Relaxed structures from a DFT study of Sn on Si's site at the Si core of the basal 30° Shockley partial in SiC (P63mc)

They can include metastable forms and reference structures, such as a clean host or a free molecule. Learned potentials proposed many of the starting structures, and made any amorphous part.

The defect in the dipole's cell (C448Si447Sn, charge -2), relaxed in r2SCAN:
896
Lattice="19.1785 -20.1684 -0.681 18.2296 20.1684 0.7312 0 0 12.3107" pbc="T T T"
Si 11.866 0.266 0.043
Si 20.809 -2.2 0.134
C 15.393 -0.33 0.086
C 17.271 -17.956 0.192
Si 20.836 -17.332 0.193
C 20.892 -5.354 0.241
Si 19.101 -4.729 0.229
C 19.045 -2.834 0.159
C 24.39 -2.801 0.194
Si 15.488 -2.219 0.194
Si 26.152 -2.142 0.193
C 15.555 -15.431 0.292
C 20.89 -15.441 0.251
Si 19.117 -14.812 0.264
C 19.146 -12.913 0.3
C 24.506 -12.927 0.319
Si 15.591 -12.288 0.334
Si 20.929 -12.293 0.298
C 15.594 -10.401 0.33
C 20.933 -10.398 0.305
Si 17.371 -9.773 0.306
Si 22.714 -9.766 0.324
C 17.361 -7.878 0.285
C 22.703 -7.863 0.315
Si 15.582 -7.261 0.3
Si 20.916 -7.246 0.283
C 15.56 -5.375 0.272
Si 13.78 -4.755 0.312
Si 24.46 -4.7 0.277
C 13.74 -2.863 0.276
Si 10.248 -2.316 0.335
C 13.811 -12.898 0.374
C 10.258 -10.388 0.431
C 26.289 -10.405 0.383
Si 12.038 -9.773 0.38
Si 28.071 -9.77 0.447
C 12.033 -7.891 0.358
Si 10.253 -7.284 0.418
Si 26.278 -7.222 0.39
C 10.249 -5.413 0.421
C 26.267 -5.315 0.357
C 28.065 -7.857 0.471
Si 8.478 -4.783 0.494
C 8.486 -2.906 0.532
C 31.686 -5.367 0.596
Si 29.915 -4.717 0.568
Si 4.998 -2.219 0.646
Si 8.663 0.251 0.587
C 3.221 -2.846 0.661
Si 31.793 -2.192 0.722
C 5.074 -0.328 0.742
C 30.04 -2.854 0.755
C 31.887 -0.293 0.848
Si 3.325 0.316 0.771
Si 35.424 0.326 0.837
Si 30.163 0.393 0.938
C 3.426 2.203 0.869
Si 7.049 2.787 0.931
C 8.848 2.115 0.983
C 30.212 2.276 1.047
Si 33.743 2.848 0.966
C 7.092 4.685 0.995
Si 5.304 5.335 0.965
Si 7.113 7.857 1.043
Si 10.696 5.294 1.121
Si 32.024 5.379 1.079
C 10.692 7.21 1.125
Si 28.483 2.99 1.159
C 28.491 4.842 1.174
Si 26.711 5.426 1.247
C 26.709 7.303 1.238
Si 12.473 7.85 1.206
Si 28.492 7.907 1.18
C 12.466 9.751 1.214
Si 24.927 10.401 1.23
C 24.929 12.281 1.223
Si 12.478 12.914 1.245
C 24.995 2.257 1.322
Si 12.521 2.785 1.349
C 12.498 4.683 1.256
C 23.18 4.755 1.326
Si 16.076 5.348 1.327
Si 21.403 5.372 1.345
C 16.054 7.243 1.284
C 21.384 7.264 1.312
Si 17.829 7.874 1.305
Si 23.154 7.898 1.288
C 17.82 9.763 1.291
C 23.15 9.777 1.267
Si 14.251 10.385 1.259
Si 19.598 10.399 1.292
C 14.258 12.283 1.279
C 19.605 12.291 1.297
Si 17.829 12.915 1.306
Si 23.159 12.91 1.269
C 17.856 14.802 1.337
C 23.175 14.791 1.298
Si 16.085 15.438 1.336
Si 21.411 15.432 1.334
Si 25.073 0.356 1.44
C 14.339 2.189 1.418
C 19.703 2.216 1.428
Si 17.915 2.837 1.425
Si 23.221 2.867 1.375
C 17.865 4.725 1.358
C 16.137 17.332 1.398
Si 17.926 17.966 1.413
C 23.339 -0.295 1.528
Si 19.803 0.321 1.535
C 18.004 19.858 1.492
C 18.056 -0.322 1.575
Si 14.449 0.298 1.599
C 19.933 -17.959 1.718
Si 18.168 -17.328 1.74
C 16.39 -2.846 1.733
C 21.714 -2.823 1.699
Si 18.145 -2.21 1.687
Si 23.48 -2.18 1.695
C 12.662 -0.352 1.692
C 18.219 -15.438 1.798
Si 16.451 -14.807 1.831
Si 21.794 -14.819 1.799
C 21.823 -12.917 1.836
Si 18.257 -12.292 1.843
C 18.261 -10.401 1.843
Si 20.039 -9.77 1.84
C 14.694 -7.879 1.848
C 20.029 -7.872 1.823
Si 18.246 -7.254 1.817
C 18.222 -5.365 1.78
C 23.574 -5.338 1.818
Si 16.439 -4.739 1.793
Si 21.775 -4.719 1.775
C 27.211 -2.725 1.799
Si 12.827 -2.233 1.807
C 16.476 -12.911 1.865
Si 12.93 -12.273 1.923
Si 23.609 -12.298 1.855
C 12.929 -10.394 1.911
C 23.61 -10.398 1.869
Si 14.704 -9.771 1.871
Si 25.392 -9.765 1.913
C 25.383 -7.854 1.918
Si 12.913 -7.265 1.884
Si 23.593 -7.234 1.859
C 12.893 -5.379 1.867
Si 11.112 -4.757 1.943
Si 27.19 -4.661 1.894
C 11.066 -2.832 1.949
Si 9.366 -9.773 1.978
C 9.362 -7.897 1.963
Si 7.589 -7.275 2.022
Si 28.963 -7.233 2.033
C 7.598 -5.401 2.044
C 28.971 -5.334 2.054
Si 5.838 -4.749 2.103
Si 7.664 -2.256 2.114
Si 32.592 -4.724 2.161
C 5.877 -2.857 2.159
C 32.667 -2.828 2.247
Si 2.35 -2.206 2.211
Si 29.073 -2.157 2.183
C 7.826 -0.367 2.19
Si 34.451 -2.198 2.275
C 2.421 -0.314 2.288
Si 0.668 0.323 2.313
Si 6.023 0.291 2.271
C 34.528 -0.305 2.369
Si 32.771 0.337 2.41
Si 27.633 0.56 2.362
C 6.126 2.175 2.438
Si 4.343 2.82 2.425
C 29.274 -0.282 2.463
C 32.849 2.224 2.504
C 4.397 4.713 2.487
Si 9.779 2.727 2.612
Si 31.102 2.878 2.581
C 9.792 4.646 2.624
C 31.13 4.764 2.627
Si 8 5.307 2.559
C 8.011 7.221 2.588
C 27.618 2.378 2.721
Si 29.376 5.424 2.705
C 29.38 7.302 2.713
Si 9.793 7.847 2.654
C 9.788 9.753 2.677
Si 11.57 10.389 2.744
Si 25.851 2.923 2.832
C 25.826 4.795 2.804
Si 13.394 5.327 2.798
Si 24.054 5.398 2.849
C 13.377 7.229 2.76
C 24.044 7.283 2.824
Si 15.155 7.863 2.811
Si 20.494 7.884 2.848
Si 25.82 7.905 2.783
C 15.146 9.756 2.805
C 20.487 9.769 2.83
C 25.816 9.779 2.762
Si 16.927 10.392 2.828
Si 22.263 10.403 2.811
C 11.57 12.295 2.769
C 16.935 12.288 2.84
C 22.268 12.29 2.81
Si 15.156 12.913 2.828
Si 20.496 12.915 2.837
C 11.607 2.135 2.89
C 22.352 2.232 2.933
Si 15.236 2.823 2.947
C 15.191 4.712 2.866
C 20.526 4.736 2.895
Si 18.745 5.36 2.89
C 18.722 7.254 2.851
C 15.185 14.803 2.861
C 20.519 14.8 2.867
Si 18.752 15.436 2.885
C 18.799 17.328 2.942
C 26.051 -0.247 2.992
Si 22.442 0.338 3.048
C 17.035 2.206 2.973
Si 20.574 2.848 2.953
C 15.402 -0.334 3.13
C 20.695 -0.311 3.093
Si 17.146 0.311 3.088
C 19.043 -2.834 3.241
Si 20.805 -2.199 3.215
C 17.273 -17.955 3.271
Si 20.837 -17.333 3.268
C 20.891 -15.442 3.328
Si 19.118 -14.812 3.342
C 15.561 -5.376 3.346
C 20.89 -5.355 3.32
Si 19.1 -4.729 3.309
C 13.741 -2.867 3.333
C 24.443 -2.788 3.257
Si 15.488 -2.222 3.259
Si 26.236 -2.12 3.269
Si 11.789 0.256 3.292
C 15.557 -15.43 3.37
C 19.146 -12.913 3.378
C 24.503 -12.925 3.397
Si 15.592 -12.288 3.41
Si 20.929 -12.293 3.375
C 15.594 -10.401 3.404
C 20.933 -10.399 3.382
Si 17.371 -9.773 3.382
Si 22.713 -9.767 3.401
C 12.033 -7.891 3.435
C 17.361 -7.879 3.361
C 22.702 -7.865 3.393
Si 15.582 -7.261 3.377
Si 20.915 -7.247 3.361
C 26.279 -5.302 3.427
Si 13.781 -4.757 3.384
Si 24.475 -4.692 3.351
C 13.812 -12.898 3.453
C 10.257 -10.387 3.51
C 26.288 -10.407 3.461
Si 12.038 -9.773 3.456
Si 28.07 -9.774 3.526
Si 10.253 -7.286 3.486
Si 26.282 -7.216 3.464
C 10.247 -5.415 3.491
C 28.063 -7.863 3.551
Si 8.476 -4.789 3.583
Si 29.894 -4.701 3.626
C 8.474 -2.917 3.643
Si 10.227 -2.315 3.596
C 31.674 -5.352 3.673
C 3.223 -2.845 3.732
C 29.942 -2.804 3.717
Si 5 -2.219 3.715
Si 31.76 -2.185 3.782
C 5.083 -0.327 3.786
Si 3.329 0.316 3.829
Si 8.591 0.264 3.835
C 31.862 -0.292 3.939
Si 35.428 0.327 3.917
C 3.429 2.202 3.943
Si 30.107 0.361 4.016
Si 7.034 2.803 4.018
Si 33.746 2.849 4.045
Si 5.3 5.339 4.043
C 8.813 2.139 4.08
C 30.207 2.248 4.119
C 7.084 4.695 4.074
Si 7.112 7.856 4.121
C 10.217 -0.506 4.156
Si 28.478 2.933 4.242
Si 10.698 5.295 4.195
Si 32.026 5.379 4.158
C 10.693 7.21 4.201
C 12.503 4.688 4.328
C 28.487 4.808 4.254
Si 26.715 5.416 4.326
C 26.711 7.297 4.315
Si 12.473 7.85 4.283
Si 28.491 7.908 4.258
C 12.467 9.75 4.292
C 23.151 9.776 4.345
Si 14.249 10.388 4.337
Si 24.928 10.401 4.307
C 24.93 12.282 4.3
Si 12.473 12.921 4.322
Si 23.159 12.91 4.344
C 24.995 2.262 4.395
Si 12.534 2.795 4.42
Si 23.223 2.867 4.45
C 17.863 4.724 4.437
C 23.181 4.755 4.403
Si 16.075 5.346 4.405
Si 21.404 5.373 4.422
C 16.053 7.243 4.362
C 21.385 7.264 4.389
Si 17.828 7.874 4.383
Si 23.155 7.897 4.365
C 17.82 9.763 4.369
Si 19.598 10.398 4.37
C 14.254 12.288 4.356
C 19.605 12.29 4.375
Si 17.83 12.914 4.384
C 17.858 14.801 4.415
C 23.175 14.791 4.371
Si 16.088 15.438 4.415
Si 21.412 15.432 4.409
Si 25.11 0.369 4.5
C 14.355 2.191 4.49
C 19.7 2.216 4.507
Si 17.912 2.835 4.504
C 16.148 17.331 4.481
Si 17.932 17.966 4.495
C 23.358 -0.289 4.587
Si 19.792 0.321 4.614
C 18.007 19.859 4.572
C 12.846 -0.368 4.749
C 18.037 -0.32 4.655
Si 14.534 0.297 4.661
C 19.937 -17.959 4.795
Si 18.171 -17.329 4.818
Si 21.78 -4.718 4.849
C 16.378 -2.843 4.812
C 21.728 -2.821 4.768
Si 18.136 -2.209 4.764
Si 23.501 -2.175 4.758
C 18.22 -15.438 4.875
Si 16.452 -14.807 4.909
Si 21.791 -14.815 4.878
C 16.477 -12.91 4.943
C 21.822 -12.914 4.914
Si 18.257 -12.292 4.921
Si 23.609 -12.298 4.934
C 18.26 -10.401 4.921
C 23.61 -10.398 4.947
Si 14.709 -9.777 4.949
Si 20.039 -9.771 4.918
C 14.705 -7.892 4.925
C 20.027 -7.873 4.901
Si 18.244 -7.254 4.894
Si 23.594 -7.234 4.933
C 12.927 -5.418 4.945
C 18.218 -5.364 4.858
C 23.578 -5.337 4.888
Si 16.433 -4.738 4.871
C 27.195 -2.733 4.888
Si 12.872 -2.26 4.881
Si 12.93 -12.272 4.999
C 12.929 -10.393 4.989
Si 25.393 -9.765 4.989
C 9.365 -7.89 5.041
C 25.385 -7.851 4.991
Si 12.93 -7.285 4.962
Si 11.153 -4.837 5.017
Si 27.186 -4.661 4.974
C 11.166 -3.008 5.019
Si 9.367 -9.769 5.056
Si 7.588 -7.276 5.101
Si 28.963 -7.232 5.106
C 7.59 -5.405 5.124
C 28.97 -5.329 5.124
Si 5.829 -4.755 5.181
Si 32.587 -4.724 5.234
C 5.844 -2.87 5.239
Si 7.601 -2.248 5.195
Si 29.025 -2.145 5.222
C 32.647 -2.83 5.305
Si 2.36 -2.206 5.29
Si 34.444 -2.199 5.343
C 7.614 -0.358 5.29
C 2.44 -0.314 5.365
C 34.53 -0.306 5.441
Si 0.678 0.322 5.39
Si 5.927 0.306 5.362
C 29.16 -0.26 5.525
Si 32.777 0.335 5.476
C 6.102 2.188 5.519
Si 4.333 2.831 5.505
C 32.851 2.222 5.579
Si 31.101 2.867 5.649
C 4.391 4.72 5.566
Si 8.002 5.307 5.635
Si 9.797 2.741 5.681
C 9.798 4.653 5.701
C 31.13 4.756 5.7
C 8.011 7.219 5.666
Si 9.794 7.844 5.731
C 27.589 2.373 5.79
Si 29.377 5.421 5.773
C 13.376 7.227 5.839
C 29.381 7.299 5.786
C 9.789 9.751 5.754
C 25.817 9.78 5.839
Si 11.57 10.389 5.821
C 11.569 12.297 5.846
C 10.243 -0.515 5.895
C 11.637 2.154 5.949
Si 25.837 2.929 5.906
C 15.189 4.711 5.947
C 25.821 4.799 5.883
Si 13.392 5.324 5.879
Si 24.052 5.4 5.927
C 18.723 7.253 5.928
C 24.043 7.284 5.902
Si 15.154 7.863 5.888
Si 20.495 7.884 5.925
Si 25.82 7.904 5.859
C 15.145 9.756 5.882
C 20.488 9.769 5.907
Si 16.926 10.393 5.905
Si 22.264 10.403 5.888
C 16.933 12.288 5.917
C 22.27 12.291 5.887
Si 15.155 12.914 5.905
Si 20.498 12.916 5.915
C 15.183 14.804 5.937
C 20.522 14.8 5.945
C 25.944 -0.287 6.047
C 22.356 2.23 6.009
Si 15.233 2.822 6.027
Si 20.576 2.847 6.03
C 20.527 4.735 5.972
Si 18.746 5.359 5.967
Si 18.755 15.436 5.963
C 18.807 17.329 6.02
Si 22.452 0.336 6.113
C 17.033 2.206 6.055
C 15.393 -0.33 6.242
C 20.702 -0.312 6.164
Si 11.866 0.266 6.199
Si 17.142 0.311 6.186
Si 27.588 0.554 6.15
C 17.273 -17.955 6.347
Si 20.836 -17.332 6.349
C 19.044 -2.835 6.312
C 24.424 -2.803 6.335
Si 15.488 -2.219 6.349
Si 20.807 -2.2 6.285
Si 26.204 -2.141 6.343
C 15.556 -15.431 6.447
C 20.89 -15.441 6.406
Si 19.117 -14.812 6.42
C 17.361 -7.879 6.44
Si 20.915 -7.247 6.437
C 15.56 -5.375 6.427
C 20.891 -5.355 6.394
Si 19.1 -4.73 6.383
Si 24.468 -4.7 6.427
C 13.74 -2.863 6.431
C 13.812 -12.897 6.528
C 19.146 -12.913 6.456
C 24.505 -12.928 6.475
Si 15.591 -12.288 6.489
Si 20.929 -12.293 6.454
C 15.594 -10.401 6.485
C 20.932 -10.399 6.46
C 26.288 -10.408 6.537
Si 12.038 -9.773 6.535
Si 17.371 -9.773 6.461
Si 22.713 -9.767 6.478
C 12.033 -7.891 6.513
C 22.702 -7.865 6.468
Si 15.581 -7.261 6.455
Si 26.281 -7.219 6.54
C 26.275 -5.306 6.504
Si 13.78 -4.755 6.467
Si 10.248 -2.316 6.49
C 10.258 -10.389 6.586
Si 28.069 -9.775 6.602
C 28.062 -7.866 6.624
Si 10.253 -7.284 6.574
C 10.249 -5.413 6.577
Si 8.478 -4.783 6.65
C 31.675 -5.354 6.748
Si 29.895 -4.705 6.688
C 8.486 -2.906 6.688
C 29.942 -2.806 6.732
Si 8.663 0.25 6.743
C 3.223 -2.846 6.817
Si 4.999 -2.219 6.802
Si 31.762 -2.193 6.842
C 5.075 -0.328 6.898
Si 3.326 0.316 6.927
C 31.88 -0.299 6.997
Si 35.425 0.327 6.992
C 3.427 2.203 7.024
Si 30.145 0.348 7.077
C 8.848 2.115 7.139
Si 7.049 2.786 7.087
Si 33.745 2.848 7.12
Si 5.303 5.334 7.121
C 30.203 2.246 7.189
C 7.092 4.685 7.151
Si 32.025 5.38 7.231
Si 7.113 7.855 7.198
Si 28.482 2.971 7.309
C 28.491 4.828 7.327
Si 10.696 5.294 7.276
C 10.692 7.21 7.281
Si 28.492 7.905 7.335
C 12.498 4.683 7.412
Si 26.713 5.42 7.403
C 16.054 7.244 7.438
C 26.71 7.298 7.393
Si 12.473 7.85 7.361
Si 23.155 7.896 7.443
C 12.466 9.75 7.369
C 17.82 9.763 7.446
C 23.15 9.776 7.422
Si 14.25 10.387 7.415
Si 19.598 10.398 7.447
Si 24.928 10.4 7.385
C 14.254 12.287 7.434
C 24.929 12.281 7.378
Si 12.473 12.92 7.4
Si 23.159 12.91 7.424
C 24.995 2.252 7.476
Si 12.521 2.785 7.504
Si 23.222 2.865 7.529
C 17.865 4.725 7.513
C 23.181 4.753 7.481
Si 16.076 5.348 7.482
Si 21.404 5.371 7.5
C 21.385 7.264 7.467
Si 17.829 7.874 7.46
C 19.605 12.29 7.452
Si 17.83 12.914 7.46
C 17.857 14.802 7.491
C 23.175 14.791 7.454
Si 16.087 15.437 7.49
Si 21.412 15.432 7.489
C 16.146 17.331 7.55
Si 25.068 0.351 7.592
C 14.339 2.189 7.574
C 19.703 2.216 7.583
Si 17.915 2.836 7.581
Si 17.931 17.966 7.568
C 18.006 19.859 7.647
C 18.056 -0.322 7.729
C 23.334 -0.299 7.679
Si 19.803 0.32 7.689
C 21.712 -2.825 7.843
Si 18.145 -2.21 7.841
Si 23.478 -2.185 7.832
C 12.662 -0.352 7.847
Si 14.449 0.298 7.754
C 19.933 -17.959 7.873
Si 18.168 -17.328 7.895
C 18.222 -5.365 7.935
Si 16.439 -4.739 7.948
Si 21.774 -4.721 7.925
C 16.39 -2.847 7.888
C 18.219 -15.438 7.953
Si 16.451 -14.807 7.986
Si 21.794 -14.819 7.955
C 16.476 -12.911 8.02
C 21.823 -12.917 7.991
Si 18.257 -12.292 7.998
Si 23.608 -12.299 8.011
C 18.261 -10.401 7.999
C 23.609 -10.4 8.024
Si 14.704 -9.771 8.026
Si 20.039 -9.77 7.995
C 14.694 -7.879 8.003
C 20.029 -7.872 7.978
Si 12.913 -7.265 8.04
Si 18.246 -7.254 7.972
Si 23.593 -7.237 8.01
C 12.893 -5.379 8.023
C 23.572 -5.342 7.965
Si 27.187 -4.667 8.049
C 27.199 -2.73 7.961
Si 12.827 -2.233 7.962
Si 12.93 -12.273 8.077
C 12.929 -10.394 8.066
Si 9.366 -9.773 8.133
Si 25.392 -9.768 8.065
C 9.362 -7.898 8.118
C 25.382 -7.859 8.065
Si 11.112 -4.757 8.099
C 11.066 -2.832 8.104
Si 7.589 -7.275 8.177
Si 28.962 -7.237 8.178
C 7.598 -5.401 8.199
C 28.97 -5.34 8.188
Si 5.838 -4.749 8.258
Si 32.591 -4.727 8.31
C 5.877 -2.857 8.315
Si 7.664 -2.256 8.269
Si 29.063 -2.168 8.258
C 7.826 -0.367 8.346
C 32.663 -2.83 8.368
Si 2.35 -2.206 8.367
Si 34.449 -2.199 8.413
C 2.421 -0.314 8.443
Si 6.023 0.291 8.426
C 34.524 -0.306 8.52
Si 0.668 0.323 8.468
Si 27.63 0.543 8.511
C 29.271 -0.297 8.628
Si 32.766 0.335 8.559
C 6.126 2.175 8.594
Si 4.343 2.819 8.581
C 4.397 4.713 8.643
C 32.848 2.223 8.654
Si 31.102 2.88 8.721
Si 8 5.307 8.714
C 8.011 7.22 8.743
Si 9.779 2.727 8.768
C 9.792 4.645 8.78
C 31.131 4.765 8.773
Si 9.793 7.846 8.809
C 9.788 9.752 8.832
C 27.617 2.364 8.873
Si 29.375 5.422 8.856
C 13.377 7.229 8.916
C 29.38 7.3 8.866
Si 25.82 7.904 8.937
C 25.816 9.778 8.916
Si 11.57 10.388 8.898
C 11.57 12.293 8.923
C 11.607 2.135 9.045
Si 25.851 2.917 8.987
C 15.191 4.712 9.021
C 25.827 4.792 8.959
Si 13.394 5.327 8.953
Si 18.745 5.359 9.045
Si 24.055 5.396 9.004
C 18.722 7.254 9.006
C 24.044 7.282 8.98
Si 15.155 7.863 8.965
Si 20.494 7.884 9.003
C 15.146 9.755 8.959
C 20.487 9.769 8.985
Si 16.927 10.392 8.982
Si 22.263 10.403 8.965
C 16.935 12.287 8.994
C 22.268 12.29 8.965
Si 15.156 12.912 8.982
Si 20.496 12.915 8.992
C 15.186 14.802 9.013
C 20.519 14.8 9.023
Si 18.752 15.436 9.04
C 26.04 -0.256 9.144
C 17.036 2.205 9.128
C 22.353 2.23 9.087
Si 15.237 2.823 9.102
Si 20.574 2.847 9.108
C 20.526 4.735 9.05
C 18.799 17.328 9.098
C 20.695 -0.312 9.247
Si 17.147 0.31 9.243
Si 22.441 0.335 9.201
C 15.402 -0.334 9.286
C 17.271 -17.956 9.425
Si 20.837 -17.333 9.424
C 19.043 -2.835 9.394
C 24.404 -2.797 9.394
Si 15.489 -2.222 9.414
Si 20.805 -2.2 9.366
Si 26.178 -2.136 9.402
Si 11.789 0.256 9.448
C 15.556 -15.431 9.524
C 20.891 -15.442 9.484
Si 19.117 -14.812 9.497
C 19.146 -12.913 9.533
Si 20.929 -12.293 9.531
C 20.933 -10.399 9.537
Si 17.371 -9.773 9.538
C 17.361 -7.879 9.516
C 22.703 -7.865 9.547
Si 15.582 -7.261 9.532
Si 20.916 -7.247 9.516
C 15.561 -5.376 9.502
C 20.891 -5.355 9.474
Si 13.781 -4.757 9.54
Si 19.1 -4.73 9.463
Si 24.464 -4.699 9.499
C 13.741 -2.867 9.488
C 13.812 -12.898 9.606
C 24.503 -12.925 9.553
Si 15.591 -12.288 9.565
C 15.594 -10.401 9.56
C 26.288 -10.406 9.615
Si 12.038 -9.773 9.611
Si 22.714 -9.767 9.556
C 12.033 -7.891 9.59
Si 10.253 -7.286 9.642
Si 26.278 -7.227 9.611
C 10.247 -5.415 9.647
C 26.266 -5.326 9.568
C 10.257 -10.387 9.665
Si 28.071 -9.772 9.682
C 28.065 -7.859 9.704
Si 8.476 -4.789 9.738
Si 29.911 -4.736 9.745
C 30.021 -2.877 9.692
C 31.687 -5.373 9.824
C 8.474 -2.917 9.798
Si 10.228 -2.315 9.751
C 3.222 -2.845 9.889
Si 5 -2.219 9.871
Si 31.774 -2.194 9.902
C 5.082 -0.327 9.941
Si 3.328 0.316 9.984
Si 8.591 0.264 9.991
C 31.859 -0.295 10.091
Si 35.425 0.326 10.07
C 3.429 2.202 10.099
Si 30.119 0.405 10.161
C 8.813 2.139 10.235
Si 7.034 2.803 10.173
Si 33.743 2.848 10.198
C 7.084 4.695 10.23
Si 5.3 5.339 10.198
C 10.217 -0.506 10.312
C 30.215 2.278 10.26
Si 32.025 5.379 10.309
Si 7.113 7.856 10.276
Si 28.476 2.94 10.394
C 28.485 4.813 10.406
Si 10.698 5.295 10.351
C 10.693 7.21 10.357
Si 12.473 7.85 10.439
Si 28.491 7.908 10.412
C 12.467 9.75 10.447
C 12.503 4.688 10.483
Si 26.713 5.419 10.48
C 16.053 7.242 10.517
C 21.384 7.265 10.544
C 26.711 7.299 10.47
Si 17.828 7.874 10.538
Si 23.154 7.898 10.519
C 17.82 9.762 10.524
C 23.15 9.777 10.499
Si 14.252 10.384 10.492
Si 19.598 10.398 10.525
Si 24.928 10.401 10.462
C 14.259 12.281 10.511
C 19.605 12.29 10.53
C 24.929 12.282 10.455
Si 12.48 12.911 10.477
Si 17.83 12.914 10.539
Si 23.159 12.91 10.499
C 23.175 14.791 10.527
C 14.356 2.191 10.646
C 24.995 2.264 10.551
Si 12.534 2.795 10.575
Si 23.222 2.867 10.604
C 17.864 4.724 10.592
C 23.18 4.755 10.558
Si 16.075 5.346 10.56
Si 21.404 5.373 10.577
C 17.856 14.802 10.57
Si 16.085 15.437 10.569
Si 21.411 15.432 10.564
C 16.139 17.331 10.63
Si 17.927 17.966 10.648
C 23.357 -0.29 10.742
Si 25.108 0.37 10.654
C 19.701 2.215 10.662
Si 17.913 2.835 10.659
C 18.005 19.858 10.726
C 18.038 -0.32 10.81
Si 14.535 0.297 10.816
Si 19.794 0.32 10.769
C 21.72 -2.822 10.923
Si 18.138 -2.209 10.92
Si 23.487 -2.177 10.911
C 12.847 -0.368 10.904
C 19.935 -17.96 10.95
Si 18.169 -17.329 10.973
C 18.219 -15.438 11.031
Si 21.791 -14.815 11.034
Si 18.245 -7.254 11.05
C 18.219 -5.364 11.014
C 23.576 -5.337 11.044
Si 16.434 -4.738 11.027
Si 21.777 -4.718 11.005
C 16.38 -2.843 10.967
C 26.99 -2.802 11.006
Si 12.872 -2.26 11.036
Si 16.45 -14.807 11.064
C 16.476 -12.91 11.098
C 21.822 -12.914 11.069
Si 18.257 -12.292 11.076
Si 23.608 -12.298 11.089
C 12.93 -10.393 11.144
C 18.26 -10.401 11.076
C 23.61 -10.398 11.103
Si 14.709 -9.777 11.104
Si 20.039 -9.77 11.073
Si 25.392 -9.765 11.145
C 14.705 -7.892 11.081
C 20.028 -7.872 11.057
C 25.384 -7.853 11.147
Si 12.93 -7.285 11.117
Si 23.595 -7.235 11.088
C 12.927 -5.418 11.1
Si 27.144 -4.692 11.12
Si 12.93 -12.272 11.154
Si 9.367 -9.769 11.212
C 9.365 -7.889 11.196
Si 11.153 -4.837 11.173
C 11.167 -3.008 11.174
Si 7.588 -7.276 11.256
Si 28.963 -7.22 11.262
C 7.59 -5.405 11.279
C 28.97 -5.301 11.277
Si 5.828 -4.755 11.336
Si 32.586 -4.73 11.389
C 5.844 -2.87 11.394
Si 2.356 -2.206 11.445
Si 7.601 -2.248 11.351
Sn 28.984 -2.139 11.374
C 7.614 -0.358 11.445
C 32.636 -2.831 11.457
Si 34.438 -2.2 11.495
C 2.439 -0.314 11.52
Si 0.676 0.322 11.545
Si 5.927 0.306 11.518
C 34.529 -0.307 11.596
Si 32.777 0.335 11.631
C 29.185 -0.068 11.706
C 6.102 2.188 11.675
C 32.849 2.224 11.733
Si 4.333 2.831 11.66
C 4.391 4.721 11.721
Si 9.797 2.741 11.836
Si 31.103 2.88 11.804
Si 8.002 5.307 11.791
C 8.011 7.221 11.821
C 9.798 4.653 11.856
C 31.131 4.765 11.854
Si 29.376 5.425 11.926
C 29.381 7.302 11.94
Si 9.794 7.846 11.887
C 9.788 9.752 11.91
C 27.579 2.411 11.951
C 25.815 4.811 12.039
Si 13.392 5.324 12.034
C 13.376 7.227 11.995
Si 15.155 7.862 12.044
Si 25.819 7.906 12.014
C 15.146 9.753 12.038
C 25.817 9.781 11.994
Si 11.569 10.39 11.976
Si 22.264 10.403 12.043
C 11.569 12.298 12.001
C 22.269 12.291 12.043
C 10.243 -0.515 12.051
C 11.637 2.154 12.105
Si 25.829 2.946 12.063
C 15.189 4.712 12.102
C 20.527 4.736 12.127
Si 18.746 5.359 12.123
Si 24.048 5.406 12.082
C 18.722 7.254 12.084
C 24.041 7.289 12.057
Si 20.495 7.884 12.08
C 20.487 9.769 12.063
Si 16.927 10.392 12.06
C 16.935 12.287 12.072
Si 15.156 12.912 12.06
Si 20.497 12.916 12.07
C 15.183 14.803 12.092
C 20.52 14.801 12.1
Si 18.752 15.436 12.118
C 25.95 -0.28 12.201
C 17.033 2.206 12.21
C 22.357 2.23 12.165
Si 15.233 2.822 12.183
Si 20.576 2.847 12.185
C 18.802 17.329 12.175
C 20.703 -0.311 12.321
Si 17.142 0.311 12.341
Si 22.453 0.336 12.27
Si 27.576 0.607 12.324
